Relaxed structures: Pbca PdSe2(001) on P4/nmm AgLaOS(001)

1 cell of PdSe2(001) on 2 of AgLaOS(001), with [010] along [110]; the film is strained by −0.8% and −2.9% in the plane and +3.6% along its normal. The learned potential PET-MAD placed the film on the substrate, for up to three pairs of terminations. DFT then relaxed up to 6 Å on each side of the interface, with the rest of the substrate held and the rest of the film rigid, and the same atoms of each slab alone.

The interface (8 Ag, 8 La, 8 O, 12 Pd, 8 S and 24 Se atoms), relaxed in r2SCAN+rVV10:
68
Lattice="4.0521 4.0521 0 -4.0521 4.0521 0 0 0 53.76" pbc="T T F"
Ag 0.002 4.048 6.68
Ag 0.002 8.1 6.68
S -0.01 2.021 7.883
S -0.01 6.073 7.883
La -2.028 4.052 9.533
La 2.024 4.052 9.533
O 2.026 2.026 10.749
O -0.001 4.051 10.723
O 4.051 4.051 10.723
O 2.025 6.078 10.749
La 0 2.026 11.979
La 0 6.078 11.979
S -2.026 4.052 13.514
S 2.026 4.052 13.514
Ag 0 0 15.252
Ag -2.026 2.026 15.252
Ag 2.026 2.026 15.252
Ag 0 4.052 15.252
S 0 2.026 16.99
S 0 6.078 16.99
La -2.026 4.052 18.525
La 2.026 4.052 18.525
O 0.005 0.008 19.74
O 0.001 4.06 19.74
O -2.024 2.037 19.762
O 2.028 2.032 19.766
La 0.001 2.037 20.988
La 0.004 6.088 20.983
S 2.051 4.137 22.533
S -1.989 4.103 22.614
Ag 2.018 2.162 23.904
Ag 1.951 6.108 23.993
Se -3.437 4.242 25.727
Se -0.254 5.118 25.693
Pd -1.38 3.141 26.542
Pd 2.684 3.118 26.544
Se 0.663 2.018 27.311
Se 1.569 5.189 27.318
Se -1.319 4.128 29.647
Se -0.428 7.288 29.647
Pd 0.685 1.192 30.406
Pd 0.686 5.244 30.403
Se -1.356 2.309 31.171
Se 1.808 3.193 31.173
Se -0.223 5.219 33.645
Se -3.385 4.335 33.65
Pd -1.343 3.221 34.417
Pd 2.711 3.219 34.417
Se 0.698 2.105 35.183
Se 1.589 5.27 35.183
Se -1.324 4.129 37.665
Se -0.433 7.296 37.662
Pd 0.685 1.192 38.431
Pd 0.686 5.244 38.428
Se -1.356 2.309 39.197
Se 1.808 3.193 39.198
Se -3.385 4.335 41.676
Se -0.223 5.219 41.67
Pd -1.343 3.221 42.442
Pd 2.711 3.219 42.443
Se 0.7 2.096 43.195
Se 1.587 5.26 43.194
Se -1.288 4.152 45.587
Se -0.402 7.318 45.586
Pd 0.713 1.244 46.295
Pd 0.743 5.266 46.294
Se -1.331 2.347 47.111
Se 1.845 3.224 47.109

The strained slab of Pbca PdSe2(001) alone (12 Pd and 24 Se atoms), relaxed in r2SCAN+rVV10:
36
Lattice="4.0521 4.0521 0 -4.0521 4.0521 0 0 0 34.56" pbc="T T F"
Se -3.336 4.429 6.564
Se -0.174 5.321 6.564
Pd -1.293 3.341 7.38
Pd 2.789 3.311 7.38
Se 0.763 2.202 8.089
Se 1.65 5.367 8.089
Se -1.296 4.203 10.505
Se -0.405 7.364 10.504
Pd 0.707 1.266 11.263
Pd 0.708 5.318 11.26
Se -1.334 2.383 12.028
Se 1.829 3.267 12.03
Se -3.364 4.409 14.508
Se -0.201 5.293 14.502
Pd -1.321 3.295 15.274
Pd 2.733 3.292 15.275
Se 0.72 2.179 16.041
Se 1.611 5.344 16.041
Se -1.302 4.203 18.523
Se -0.411 7.37 18.519
Pd 0.707 1.266 19.288
Pd 0.708 5.318 19.286
Se -1.334 2.383 20.054
Se 1.829 3.267 20.056
Se -3.364 4.409 22.533
Se -0.201 5.293 22.528
Pd -1.321 3.295 23.3
Pd 2.733 3.292 23.3
Se 0.722 2.17 24.052
Se 1.608 5.334 24.051
Se -1.266 4.225 26.444
Se -0.38 7.392 26.444
Pd 0.734 1.318 27.153
Pd 0.765 5.339 27.151
Se -1.309 2.421 27.968
Se 1.867 3.297 27.966
